Relaxed point defects in Bi14MoO24 (P1)

Each is one defect in a periodic cell, named by the atoms that it adds and removes. Nearby atoms may have rearranged, and its site needn't be the most stable one. Unless it was free, the lattice is the bulk crystal's, which may come from another functional.

W in place of one Bi atom (Bi27Mo2O48W, charge +1), loosely relaxed in HSE06:
78
Lattice="-4.4183 4.3373 8.6306 4.3179 -4.4639 8.6253 8.7987 8.7839 -0.0064" pbc="T T T"
Bi 8.696 8.699 0.015
O 7.428 7.428 1.29
O 0.401 1.556 1.389
O 4.812 6.201 1.446
O 3.222 3.283 1.572
W 6.049 7.892 2.567
Bi 4.271 4.591 2.883
Bi 2.529 1.083 3.149
O 7.014 9.129 3.388
O 6.962 6.04 3.461
O 2.508 5.426 3.654
O 4.922 7.45 3.898
O 0.932 2.164 4.305
O 4.222 -0.096 4.404
O 1.569 -0.476 4.522
O 3.597 2.523 4.488
Mo 6.979 5.68 5.23
O 8.307 4.59 5.512
Bi 3.093 7.471 5.543
Bi 4.755 10.003 5.645
Bi 3.08 -1.493 5.712
O 5.517 4.892 5.732
Bi 0 0.429 5.837
Bi 5.019 1.481 5.779
Bi 2.006 3.521 5.796
O 7.292 7.122 6.177
O -0.367 4.556 6.364
O 1.092 1.933 7.045
O 1.492 8.215 6.994
O 4.028 -0.02 7.062
O 1.358 -0.766 7.156
O 3.671 2.61 7.201
O 4.226 8.525 7.419
O 2.465 5.15 7.835
O 11.299 5.265 7.796
O 6.929 0.901 7.947
O 7.165 9.578 7.884
Bi 2.51 1.003 8.488
Bi 9.607 6.309 8.533
Bi 2.538 9.581 8.456
Bi 4.29 4.315 8.606
Bi 0.82 6.202 8.626
Bi 6.011 7.933 8.614
Bi 6.018 -0.883 8.72
Bi -0.883 2.638 8.706
Bi 7.866 2.665 8.65
O 2.016 7.433 9.834
O 1.833 -1.338 9.922
O 0.377 1.547 9.977
O -2.562 3.032 10.023
O 6.132 3.013 9.974
O 3.212 3.115 9.955
O 4.642 -0.043 10.133
O 0.38 4.633 10.072
O 4.889 8.969 10.1
O 9.337 4.479 10.152
O 4.832 5.961 10.297
O 7.534 7.385 10.3
Bi 3.568 -1.658 11.261
Bi 5.099 1.959 11.447
Bi 1.586 3.595 11.433
Bi 3.461 7.114 11.429
Bi 5.289 10.589 11.427
Bi 6.709 5.599 11.53
Bi 8.726 8.693 11.488
O 2.508 5.359 12.231
O 7.084 9.824 12.312
O 2.52 0.628 12.577
O 5.647 3.663 12.893
O 5.323 6.404 13.007
O 7.926 6.966 12.978
Mo 2.596 0.974 14.293
Bi 4.341 4.775 14.349
Bi 6.334 7.771 14.443
O 2.839 2.696 14.52
O 1.088 0.536 15.065
O 5.208 6.378 15.749
O 7.854 6.67 15.675

W in place of one Bi atom (Bi27Mo2O48W, atomic moments summing to 0.9 μB), loosely relaxed in HSE06:
78
Lattice="-4.4183 4.3373 8.6306 4.3179 -4.4639 8.6253 8.7987 8.7839 -0.0064" pbc="T T T"
Bi 8.712 8.695 0.033
O 7.485 7.411 1.293
O 0.363 1.56 1.415
O 4.83 6.275 1.472
O 3.237 3.317 1.562
W 5.992 7.829 2.478
Bi 4.271 4.587 2.892
Bi 2.516 1.061 3.171
O 7.013 9.301 3.247
O 2.534 5.474 3.61
O 7.021 6.009 3.578
O 4.966 7.549 3.915
O 4.182 -0.065 4.417
O 0.899 2.057 4.372
O 1.554 -0.547 4.501
O 3.567 2.546 4.482
Mo 7.022 5.64 5.322
Bi 3.038 7.463 5.509
O 8.388 4.593 5.642
Bi 4.769 9.93 5.62
Bi 3.089 -1.506 5.715
Bi 0.015 0.407 5.849
Bi 4.993 1.522 5.791
O 5.556 4.809 5.778
Bi 1.967 3.486 5.87
O 7.263 7.098 6.27
O -0.442 4.557 6.367
O 1.479 8.201 7.015
O 4.066 -0.039 7.064
O 1.053 1.918 7.097
O 1.426 -0.749 7.151
O 3.65 2.61 7.199
O 4.226 8.483 7.414
O 2.401 5.093 7.831
O 11.288 5.212 7.81
O 7.026 0.896 7.903
O 7.152 9.588 7.906
Bi 2.574 9.578 8.436
Bi 2.511 0.825 8.543
Bi 7.886 2.72 8.617
Bi 4.268 4.308 8.606
Bi 0.799 6.211 8.64
Bi 9.578 6.214 8.57
Bi 6.015 7.925 8.624
Bi 6.009 -0.81 8.706
Bi -0.856 2.62 8.724
O 2.025 7.411 9.838
O 1.862 -1.344 9.866
O 4.659 0.207 9.936
O 6.126 3.044 9.922
O 0.385 1.52 10.006
O -2.556 3.044 10.04
O 3.234 3.156 10.02
O 9.276 4.495 10.004
O 0.37 4.649 10.1
O 4.874 8.97 10.096
O 4.825 5.982 10.294
O 7.551 7.373 10.3
Bi 5.069 1.901 11.332
Bi 3.355 -2.016 11.394
Bi 1.6 3.619 11.448
Bi 3.469 7.132 11.437
Bi 5.275 10.599 11.431
Bi 6.697 5.578 11.534
Bi 8.722 8.679 11.507
O 2.516 5.378 12.257
O 7.083 9.812 12.304
O 2.481 0.695 12.56
O 5.638 3.713 12.908
O 5.328 6.451 12.992
O 7.952 6.913 12.973
Mo 2.561 1.021 14.274
Bi 4.338 4.794 14.355
O 2.839 2.744 14.51
Bi 6.38 7.768 14.454
O 1.023 0.615 15.006
O 7.911 6.645 15.677
O 5.267 6.393 15.76

W in place of one Bi atom (Bi27Mo2O48W, charge -1), loosely relaxed in HSE06:
78
Lattice="-4.4183 4.3373 8.6306 4.3179 -4.4639 8.6253 8.7987 8.7839 -0.0064" pbc="T T T"
Bi 8.722 8.728 0.07
O 0.417 1.648 1.494
O 3.058 3.068 1.514
O 7.791 7.762 1.754
Bi 4.284 4.652 2.506
W 6.154 8.012 2.93
Bi 2.452 1.092 2.979
O 6.182 6.135 3.046
O 2.631 5.565 3.528
O 6.852 9.657 3.531
O 4.718 8.07 4.116
O 0.907 2.094 4.222
O 1.553 -0.512 4.454
O 3.559 2.236 4.498
O 7.483 7.392 4.697
O 7.779 4.439 4.821
Mo 6.842 5.797 5.346
Bi 3.249 7.096 5.443
Bi 3.11 -1.699 5.532
O 5.118 5.428 5.511
Bi 0.026 0.438 5.638
Bi 5.032 1.239 5.768
Bi 2.209 3.385 5.815
Bi 5.406 10.605 5.846
O -0.804 4.781 6.691
O 3.859 -0.126 6.979
O 1.149 1.906 6.978
O 7.332 5.993 7.005
O 1.341 7.958 7.019
O 3.84 2.654 7.07
O 1.086 -0.797 7.282
O 4.054 8.208 7.252
O 2.51 5.084 7.71
O 6.79 9.738 7.741
O 6.826 0.699 7.814
O 11.282 5.23 7.845
Bi 2.596 9.285 8.34
Bi 2.278 0.684 8.489
Bi 4.395 4.274 8.54
Bi 0.813 6.111 8.483
Bi -0.967 2.655 8.618
Bi 9.577 6.218 8.587
Bi 5.927 7.944 8.588
Bi 5.847 -1.008 8.706
Bi 7.922 2.252 8.808
O 2.003 7.403 9.693
O 0.29 1.352 9.785
O 6.16 2.942 9.848
O 1.86 -1.296 9.879
O 4.693 9.05 9.927
O -2.603 3.043 10.003
O 3.376 3.139 9.966
O 0.385 4.477 9.963
O 4.696 0.097 10.114
O 9.51 4.057 10.149
O 4.893 5.97 10.19
O 7.463 7.523 10.281
Bi 5.068 1.9 11.304
Bi 3.468 -1.71 11.429
Bi 1.618 3.527 11.358
Bi 3.464 7.051 11.376
Bi 5.108 10.647 11.359
Bi -0.117 -0.027 11.478
Bi 6.776 5.615 11.511
O 2.478 5.299 12.13
O 7.068 9.935 12.23
O 2.703 0.609 12.529
O 5.35 6.527 12.833
O -0.068 3.928 12.984
O 6.045 3.884 12.955
O 7.986 6.889 13.032
Mo 2.4 1.075 14.195
O 2.829 2.767 14.234
Bi 4.481 4.691 14.251
Bi 6.502 7.674 14.441
O 0.668 1.038 14.582
O 5.468 6.15 15.557
O 8.063 6.813 15.83

Sn in place of one Bi atom (Bi27Mo2O48Sn, charge -1), loosely relaxed in r2SCAN:
78
Lattice="-4.4183 4.3373 8.6306 4.3179 -4.4639 8.6253 8.7987 8.7839 -0.0064" pbc="T T T"
O 7.669 7.576 1.349
O 4.793 6.026 1.392
O 0.444 1.61 1.507
O 3.017 3.182 1.752
Bi 6.054 8.011 2.775
Bi 4.342 4.397 2.851
Bi 2.558 1.075 3.034
O 6.97 9.797 3.629
O 2.65 5.447 3.722
O 6.949 5.353 3.713
O 1.467 -0.647 4.41
O 4.169 -0.147 4.419
O 1.044 2.046 4.389
O 3.684 2.515 4.438
Mo 6.969 5.47 5.479
Bi 3.022 -1.563 5.72
Bi 5.058 1.387 5.741
Bi 3.065 7.232 5.715
Bi 5.058 10.228 5.733
Bi 0.065 0.463 5.781
Bi 2.067 3.465 5.831
O -0.455 4.298 5.846
O 7.227 7.167 5.932
O 5.389 4.923 6.043
O 8.272 4.454 6.116
O 1.574 8.211 7.025
O 1.47 -0.682 7.097
O 4.147 -0.171 7.091
O 4.221 8.644 7.085
O 1.041 2.013 7.151
O 3.672 2.472 7.158
O 2.558 5.255 7.825
O 11.34 5.307 7.808
O 7.042 9.69 7.828
O 7.051 0.827 7.862
Bi 2.63 0.924 8.499
Bi 2.582 9.674 8.462
Bi 13.103 4.329 8.636
Sn 0.808 6.139 8.629
Bi 9.571 6.251 8.633
Bi 6.04 7.952 8.597
Bi 6.042 -0.909 8.65
Bi -0.825 2.723 8.68
Bi 7.92 2.663 8.677
Bi 4.324 4.341 8.651
O 4.749 0.244 9.879
O 1.846 7.418 9.918
O 4.796 9.022 9.93
O 1.868 -1.348 9.979
O 0.338 1.6 10.025
O 3.254 3.061 9.986
O 9.145 4.57 10.019
O -2.522 3.093 10.059
O 6.276 3.072 10.138
O 0.4 4.572 10.056
O 7.627 7.473 10.078
O 4.751 5.917 10.177
Bi 3.505 -1.73 11.42
Bi 5.178 1.834 11.414
Bi 1.599 3.53 11.426
Bi 3.432 7.063 11.368
Bi 8.685 8.716 11.438
Bi 5.198 10.652 11.382
Bi 6.83 5.315 11.689
O 2.377 0.795 12.255
O 2.485 5.339 12.284
O 6.934 9.702 12.272
O 5.785 3.664 12.985
O 8.462 4.217 13.032
O 7.979 6.868 13.028
O 5.356 6.346 13.063
Mo 2.551 0.931 14.014
O 2.865 2.638 14.373
Bi 4.376 4.764 14.412
Bi 6.389 7.777 14.428
O 1.008 0.419 14.708
O 7.965 6.804 15.748
O 5.327 6.371 15.812

Sn in place of one Bi atom (Bi27Mo2O48Sn, charge +1), loosely relaxed in r2SCAN:
78
Lattice="-4.4183 4.3373 8.6306 4.3179 -4.4639 8.6253 8.7987 8.7839 -0.0064" pbc="T T T"
Bi 8.725 8.736 0.023
O 7.494 7.519 1.319
O 0.423 1.57 1.558
O 3.251 3.172 1.557
O 4.817 6.316 1.662
Sn 5.945 7.976 2.621
Bi 4.32 4.383 2.902
Bi 2.505 0.952 3.055
O 6.951 9.514 3.547
O 2.547 5.326 3.678
O 6.745 6.344 3.732
O 4.592 8.278 4.268
O 1.515 -0.697 4.415
O 4.174 -0.106 4.406
O 0.999 1.969 4.44
O 3.652 2.566 4.405
O 8.01 4.351 5.432
Mo 6.871 5.678 5.41
Bi 3.086 7.135 5.643
Bi 5.169 10.035 5.58
Bi 5.055 1.449 5.694
Bi 3.108 -1.573 5.752
Bi 0.093 0.381 5.838
Bi 2 3.43 5.809
O 5.286 5.121 5.917
O -0.513 4.368 6.112
O 7.45 6.943 6.484
O 4.139 8.634 6.918
O 1.557 -0.688 7.106
O 4.209 -0.116 7.085
O 3.642 2.515 7.145
O 1.5 8.028 7.08
O 1.008 1.965 7.172
O 2.541 5.292 7.803
O 11.344 5.305 7.782
O 7.056 9.634 7.817
O 7.212 0.799 7.933
Bi 2.742 9.723 8.43
Bi 2.645 0.932 8.481
Bi 4.3 4.341 8.629
Bi 9.579 6.234 8.61
Bi 0.796 6.278 8.628
Bi 6.028 7.934 8.612
Bi 6.044 -0.856 8.653
Bi -0.862 2.677 8.697
Bi 7.961 2.713 8.732
O 4.756 9.132 9.825
O 4.76 0.251 9.929
O 1.821 -1.388 10.02
O 0.334 1.56 10.044
O 3.222 3.09 9.954
O 6.222 3.066 10.04
O 0.349 4.551 10.028
O 9.097 4.576 9.993
O 1.87 7.446 9.986
O 7.553 7.465 10.113
O -2.505 3.1 10.155
O 4.745 5.88 10.248
Bi 5.138 1.835 11.375
Bi 1.584 3.553 11.413
Bi 8.721 8.699 11.41
Bi 5.221 10.613 11.432
Bi 3.416 -1.901 11.469
Bi 3.473 7.057 11.479
Bi 6.71 5.342 11.555
O 2.426 5.377 12.294
O 6.952 9.633 12.284
O 2.434 0.826 12.372
O 5.952 3.758 13.015
O 5.319 6.398 12.952
O 7.967 6.601 13.043
Mo 2.52 0.971 14.136
Bi 6.488 7.7 14.362
Bi 4.42 4.73 14.485
O 2.862 2.663 14.556
O 0.942 0.521 14.787
O 5.406 6.324 15.739
O 8.091 6.793 15.754

Sn in place of one Bi atom (Bi27Mo2O48Sn, atomic moments summing to 0.8 μB), loosely relaxed in r2SCAN:
78
Lattice="-4.4183 4.3373 8.6306 4.3179 -4.4639 8.6253 8.7987 8.7839 -0.0064" pbc="T T T"
Bi 8.729 8.728 0.029
O 7.521 7.503 1.33
O 3.279 3.206 1.542
O 0.407 1.567 1.552
O 4.826 6.301 1.652
Sn 5.956 7.93 2.669
Bi 4.362 4.415 2.922
Bi 2.471 0.961 3.061
O 6.954 9.516 3.566
O 2.574 5.364 3.674
O 6.725 6.341 3.773
O 4.516 8.329 4.237
O 1.493 -0.694 4.4
O 4.166 -0.114 4.393
O 0.988 1.99 4.409
O 3.624 2.536 4.408
Mo 6.873 5.63 5.509
Bi 3.107 7.111 5.623
Bi 5.148 10.05 5.571
Bi 3.082 -1.572 5.737
Bi 5.058 1.464 5.69
Bi 0.01 0.319 5.845
Bi 1.994 3.416 5.803
O 8.1 4.369 5.799
O 5.213 5.002 5.801
O -0.533 4.37 6.135
O 7.492 7.117 6.387
O 4.167 8.614 6.921
O 1.53 -0.698 7.102
O 4.178 -0.114 7.065
O 3.641 2.513 7.145
O 1.512 8.037 7.076
O 1.011 1.973 7.187
O 2.57 5.336 7.805
O 11.334 5.274 7.783
O 7.072 9.64 7.799
O 7.184 0.828 7.913
Bi 2.75 9.701 8.426
Bi 2.617 0.926 8.466
Bi 4.321 4.354 8.603
Bi 9.559 6.206 8.602
Bi 0.814 6.292 8.633
Bi 6.068 7.91 8.556
Bi 6.062 -0.847 8.657
Bi -0.857 2.674 8.698
Bi 7.982 2.734 8.72
O 4.768 9.096 9.796
O 4.776 0.259 9.922
O 1.813 -1.407 10.006
O 3.243 3.106 9.951
O 6.234 3.095 10.047
O 0.383 4.548 9.998
O 9.129 4.545 10.01
O 1.906 7.458 9.983
O 0.331 1.573 10.06
O -2.531 3.073 10.138
O 7.577 7.447 10.083
O 4.753 5.881 10.262
Bi 5.146 1.847 11.363
Bi 1.596 3.563 11.403
Bi 8.693 8.688 11.404
Bi 5.175 10.59 11.413
Bi 3.404 -1.907 11.469
Bi 3.489 7.072 11.493
Bi 6.732 5.319 11.568
O 2.429 5.393 12.287
O 6.912 9.591 12.27
O 2.453 0.833 12.371
O 5.932 3.75 13.014
O 5.314 6.394 12.959
O 7.962 6.635 13.038
Mo 2.521 0.982 14.136
Bi 6.455 7.714 14.377
Bi 4.422 4.745 14.487
O 2.886 2.667 14.561
O 0.932 0.55 14.772
O 8.089 6.779 15.747
O 5.407 6.319 15.754

Sn in place of one Bi atom (Bi27Mo2O48Sn, charge +1), loosely relaxed in HSE06:
78
Lattice="-4.4183 4.3373 8.6306 4.3179 -4.4639 8.6253 8.7987 8.7839 -0.0064" pbc="T T T"
O 7.469 7.51 1.313
O 0.392 1.541 1.566
O 3.248 3.211 1.551
O 4.798 6.324 1.689
Sn 5.931 7.962 2.622
Bi 4.301 4.395 2.904
Bi 2.488 0.941 3.079
O 6.939 9.503 3.537
O 2.54 5.339 3.651
O 6.733 6.369 3.766
O 4.588 8.279 4.253
O 1.522 -0.693 4.419
O 4.15 -0.091 4.41
O 3.633 2.559 4.408
O 1.008 1.948 4.453
Mo 6.874 5.71 5.433
O 8.005 4.399 5.46
Bi 3.086 7.151 5.624
Bi 5.151 10.028 5.559
Bi 3.111 -1.559 5.747
Bi 5.039 1.453 5.682
Bi 0.102 0.372 5.837
Bi 1.985 3.413 5.812
O 5.311 5.168 5.973
O -0.494 4.384 6.15
O 7.459 6.969 6.492
O 4.131 8.636 6.886
O 1.573 -0.684 7.09
O 4.198 -0.103 7.063
O 3.628 2.505 7.125
O 1.509 8.023 7.064
O 1.017 1.948 7.161
O 2.542 5.289 7.815
O 11.335 5.284 7.797
O 7.048 9.652 7.821
O 7.21 0.816 7.949
Bi 2.651 0.925 8.447
Bi 2.752 9.719 8.395
Bi 4.282 4.353 8.628
Bi 9.593 6.206 8.617
Bi 0.812 6.265 8.629
Bi 6.047 7.96 8.611
Bi 6.066 -0.833 8.651
Bi -0.872 2.664 8.709
Bi 13.013 4.266 8.665
Bi 7.958 2.711 8.754
O 4.767 9.139 9.815
O 4.778 0.278 9.9
O 3.212 3.103 9.945
O 1.826 -1.424 10.019
O 0.321 1.547 10.036
O 6.231 3.063 10.037
O 0.38 4.555 10.02
O 9.105 4.572 9.99
O 1.884 7.425 9.979
O 7.55 7.496 10.104
O -2.492 3.076 10.16
O 4.725 5.868 10.252
Bi 5.138 1.828 11.347
Bi 1.595 3.551 11.394
Bi 8.708 8.715 11.395
Bi 5.231 10.593 11.416
Bi 3.389 -1.934 11.458
Bi 3.455 7.039 11.473
Bi 6.684 5.35 11.565
O 2.431 5.359 12.267
O 6.957 9.635 12.255
O 2.463 0.825 12.426
O 5.31 6.396 12.946
O 5.964 3.78 13.018
O 7.945 6.579 13.052
Mo 2.553 0.976 14.172
Bi 6.485 7.671 14.362
Bi 4.435 4.716 14.488
O 2.906 2.652 14.587
O 0.997 0.543 14.835
O 5.422 6.298 15.718
O 8.079 6.781 15.741

Sn in place of one Bi atom (Bi27Mo2O48Sn, atomic moments summing to 0.9 μB), loosely relaxed in HSE06:
78
Lattice="-4.4183 4.3373 8.6306 4.3179 -4.4639 8.6253 8.7987 8.7839 -0.0064" pbc="T T T"
Bi 8.702 8.73 0.035
O 7.509 7.502 1.319
O 3.273 3.25 1.544
O 0.374 1.534 1.561
O 4.811 6.295 1.681
Sn 5.966 7.917 2.671
Bi 4.338 4.431 2.926
Bi 2.45 0.959 3.102
O 6.94 9.507 3.559
O 2.57 5.388 3.657
O 6.731 6.363 3.768
O 4.522 8.33 4.243
O 1.487 -0.69 4.412
O 4.137 -0.104 4.403
O 0.989 1.988 4.411
O 3.603 2.532 4.421
Mo 6.904 5.64 5.5
Bi 3.117 7.133 5.61
Bi 5.126 10.054 5.555
Bi 3.074 -1.551 5.737
Bi 5.021 1.46 5.686
Bi 1.966 3.39 5.808
O 8.139 4.42 5.822
O 5.267 5.034 5.84
Bi 0.005 0.292 5.855
O -0.529 4.378 6.167
O 7.497 7.14 6.38
O 4.157 8.629 6.9
O 1.532 -0.698 7.099
O 4.155 -0.103 7.052
O 3.627 2.508 7.139
O 1.526 8.033 7.064
O 1.021 1.955 7.185
O 11.317 5.249 7.789
O 2.564 5.325 7.817
O 7.072 9.652 7.805
O 7.191 0.835 7.923
Bi 2.617 0.925 8.43
Bi 2.765 9.706 8.396
Bi 6.085 7.931 8.545
Bi 4.296 4.361 8.602
Bi 9.57 6.17 8.616
Bi 0.833 6.282 8.638
Bi 6.087 -0.818 8.664
Bi -0.863 2.668 8.707
Bi 7.984 2.72 8.752
O 4.79 9.111 9.776
O 4.8 0.288 9.905
O 3.231 3.124 9.945
O 1.814 -1.451 10.005
O 6.245 3.088 10.042
O 9.151 4.53 10.01
O 0.405 4.554 9.992
O 1.914 7.441 9.979
O 0.311 1.558 10.053
O -2.516 3.05 10.134
O 7.572 7.485 10.067
O 4.73 5.869 10.259
Bi 5.154 1.844 11.339
Bi 1.606 3.569 11.383
Bi 8.686 8.703 11.389
Bi 5.19 10.572 11.388
Bi 3.38 -1.938 11.46
Bi 3.469 7.047 11.477
Bi 6.707 5.328 11.586
O 6.921 9.598 12.235
O 2.43 5.377 12.264
O 2.474 0.832 12.421
O 5.953 3.771 13.022
O 5.304 6.386 12.958
O 7.935 6.616 13.042
Mo 2.542 0.984 14.165
Bi 6.436 7.694 14.374
Bi 4.44 4.724 14.494
O 2.915 2.653 14.586
O 0.972 0.568 14.804
O 5.418 6.301 15.737
O 8.074 6.775 15.732

Sn in place of one Bi atom (Bi27Mo2O48Sn, charge -1), loosely relaxed in HSE06:
78
Lattice="-4.4183 4.3373 8.6306 4.3179 -4.4639 8.6253 8.7987 8.7839 -0.0064" pbc="T T T"
O 4.82 5.704 1.125
O 7.618 7.57 1.344
O 0.407 1.65 1.449
O 3.224 3.126 1.582
Bi 4.375 4.409 2.819
Sn 6.161 8.043 2.842
Bi 2.611 1.05 3.056
O 2.651 5.439 3.555
O 7.087 9.753 3.64
O 7.227 4.947 3.951
O 1.484 -0.648 4.384
O 4.139 -0.151 4.417
O 1.058 2.027 4.376
O 3.697 2.494 4.39
Mo 6.843 5.452 5.578
Bi 3.003 -1.559 5.71
Bi 0.049 0.412 5.693
Bi 3.061 7.23 5.727
Bi 5.053 1.351 5.771
Bi 2.071 3.416 5.785
O 5.1 5.514 5.808
Bi 5.025 10.211 5.795
O -0.274 4.604 6.021
O 7.627 6.971 5.991
O 7.47 4.225 6.648
O 1.504 -0.634 7.05
O 4.153 -0.2 7.082
O 1.005 2.014 7.106
O 3.636 2.419 7.084
O 1.474 8.152 7.076
O 4.215 8.589 7.094
O 6.849 0.953 7.818
O 11.279 5.242 7.824
O 2.54 5.258 7.822
O 6.934 9.71 7.804
Bi 2.527 0.877 8.42
Bi 2.418 9.677 8.483
Bi -0.905 2.657 8.637
Bi 4.337 4.332 8.614
Bi 0.815 6.216 8.631
Bi 6.014 7.931 8.617
Bi 6.005 -0.853 8.657
Bi 7.909 2.61 8.681
Bi 13.043 4.317 8.666
Bi 9.545 6.159 8.729
O 4.757 0.229 9.923
O 0.305 1.554 9.931
O 3.227 3.136 9.939
O 1.915 7.447 9.914
O 1.872 -1.349 9.956
O -2.534 3.043 10.044
O 4.779 5.948 9.996
O 4.822 8.95 10.002
O 6.228 3.088 10.065
O 0.39 4.646 10.087
O 7.617 7.488 10.106
O 9.185 4.651 10.226
Bi 3.549 7.025 11.338
Bi 3.485 -1.754 11.398
Bi 5.177 1.848 11.374
Bi 1.635 3.549 11.379
Bi 8.668 8.746 11.419
Bi 5.175 10.633 11.371
Bi 6.957 5.301 11.681
O 2.607 5.26 12.221
O 6.939 9.727 12.247
O 2.463 0.893 12.377
O 5.747 3.664 12.975
O 5.372 6.34 13.011
O 7.986 6.915 13.002
O 8.332 4.3 13.122
Mo 2.6 0.993 14.118
Bi 4.382 4.764 14.3
Bi 6.421 7.733 14.38
O 2.696 2.693 14.56
O 1.171 0.268 14.801
O 5.317 6.338 15.718
O 7.915 6.794 15.687

Ru in place of one Bi atom (Bi27Mo2O48Ru, charge -1), loosely relaxed in r2SCAN:
78
Lattice="-4.4183 4.3373 8.6306 4.3179 -4.4639 8.6253 8.7987 8.7839 -0.0064" pbc="T T T"
O 3.489 3.057 1.235
O 4.854 6.021 1.285
O 0.444 1.676 1.39
O 7.702 7.615 1.365
Bi 4.443 4.327 2.682
Bi 2.665 0.95 2.832
Bi 6.032 8.056 2.802
O 2.489 5.082 3.518
O 7.051 9.782 3.615
O 6.887 5.315 3.725
O 1.504 -0.651 4.348
O 4.126 -0.083 4.325
O 1.007 2.048 4.283
O 3.685 2.561 4.256
Bi 2.045 3.528 5.465
Mo 6.821 5.467 5.486
Bi 3.069 -1.52 5.689
Bi 0.066 0.474 5.655
Bi 5.061 1.46 5.668
Bi 5.028 10.239 5.772
O 5.12 5.412 5.996
O 7.557 7.001 5.972
Bi 2.957 7.09 5.983
O -2.447 3.785 6.243
O 7.703 4.107 6.169
O 1.519 -0.608 7.019
O 4.192 -0.097 7.007
O 0.944 2.079 7.042
O 3.609 2.533 6.959
O 4.041 8.6 7.12
O 1.318 7.99 7.312
O -0.459 5.515 7.453
O 6.948 0.956 7.798
O 11.332 5.344 7.779
O 2.48 5.618 7.808
O 6.907 9.742 7.787
Bi 2.539 1.079 8.321
Bi 6.048 -0.865 8.534
Bi 4.157 4.533 8.528
Bi -0.875 2.711 8.588
Bi 13.069 4.321 8.59
Bi 9.564 6.301 8.608
Bi 6.016 7.972 8.63
Bi 2.467 9.597 8.586
Bi 7.902 2.723 8.672
Ru 0.762 6.429 8.765
O 3.027 3.216 9.733
O 4.817 0.195 9.894
O 4.791 9.053 9.943
O 1.814 -1.302 9.968
O 0.328 1.603 9.956
O 9.155 4.639 10.028
O 1.888 7.607 10.018
O 7.666 7.565 10.02
O -2.483 3.161 10.114
O 0.274 4.851 10.14
O 4.707 5.999 10.077
O 6.448 3.083 10.278
Bi 1.554 3.651 11.322
Bi 3.527 -1.716 11.351
Bi -0.106 -0.034 11.398
Bi 5.18 1.758 11.391
Bi 3.516 7.105 11.423
Bi 5.194 10.697 11.391
Bi 6.875 5.096 11.755
O 2.517 5.358 12.242
O 6.952 9.706 12.231
O 8.485 4.163 12.988
O 7.964 6.89 13.019
O 5.776 3.611 13.134
O 5.304 6.224 13.087
O 4.123 0.345 13.331
O 2.008 2.219 14.203
Bi 6.363 7.682 14.37
Bi 4.322 4.706 14.451
Mo 2.916 0.746 14.604
O 5.321 6.214 15.735
O 7.924 6.851 15.716

Ru in place of one Bi atom (Bi27Mo2O48Ru, charge +1, atomic moments summing to 1.9 μB), loosely relaxed in r2SCAN:
78
Lattice="-4.4183 4.3373 8.6306 4.3179 -4.4639 8.6253 8.7987 8.7839 -0.0064" pbc="T T T"
O 7.327 7.531 1.301
O 0.399 1.601 1.523
O 3.287 3.223 1.524
O 4.829 6.305 1.629
Ru 5.871 7.967 2.59
Bi 4.343 4.416 2.889
Bi 2.506 0.905 3.076
O 6.828 9.475 3.485
O 2.537 5.301 3.671
O 6.765 6.556 3.826
O 4.47 8.354 4.164
O 1.546 -0.705 4.445
O 4.192 -0.122 4.392
O 0.995 1.943 4.445
O 3.653 2.546 4.4
O 7.836 4.298 5.295
Mo 6.835 5.731 5.406
Bi 5.168 10.021 5.485
Bi 3.096 7.117 5.641
Bi 5.077 1.451 5.675
Bi 3.117 -1.602 5.786
Bi 2.004 3.415 5.785
Bi 0.081 0.352 5.898
O 5.203 5.298 5.912
O -0.483 4.362 6.156
O 7.549 6.843 6.58
O 4.164 8.635 6.861
O 1.535 -0.739 7.137
O 4.187 -0.112 7.062
O 3.647 2.507 7.129
O 1.51 8.049 7.068
O 1.015 1.945 7.169
O 2.596 5.352 7.818
O 11.374 5.359 7.773
O 7.14 9.611 7.794
O 7.171 0.829 7.926
Bi 2.719 9.736 8.408
Bi 2.678 0.959 8.51
Bi 4.336 4.348 8.606
Bi 0.82 6.29 8.637
Bi 9.589 6.261 8.617
Bi 6.055 7.949 8.583
Bi 6.043 -0.863 8.663
Bi -0.848 2.681 8.712
Bi 7.96 2.688 8.711
Bi 12.985 4.259 8.683
O 4.795 9.182 9.785
O 4.756 0.287 9.888
O 3.232 3.079 9.915
O 1.832 -1.353 10.02
O 0.385 4.539 10.009
O 1.877 7.456 10.013
O 7.623 7.459 10.017
O 0.354 1.593 10.072
O 6.257 3.073 10.098
O 9.144 4.579 10.082
O -2.467 3.091 10.214
O 4.778 5.836 10.253
Bi 5.138 1.827 11.389
Bi 1.598 3.533 11.406
Bi 8.717 8.68 11.383
Bi 3.371 -1.964 11.469
Bi 3.505 7.039 11.486
Bi 5.224 10.591 11.453
Bi 6.761 5.247 11.57
O 2.448 5.367 12.286
O 6.912 9.553 12.277
O 2.342 0.757 12.465
O 5.901 3.716 12.992
O 5.344 6.348 12.973
O 7.985 6.654 13.014
Mo 2.531 0.96 14.215
Bi 6.489 7.683 14.344
Bi 4.408 4.74 14.464
O 2.923 2.657 14.557
O 0.997 0.571 15.002
O 8.055 6.798 15.732
O 5.371 6.333 15.759
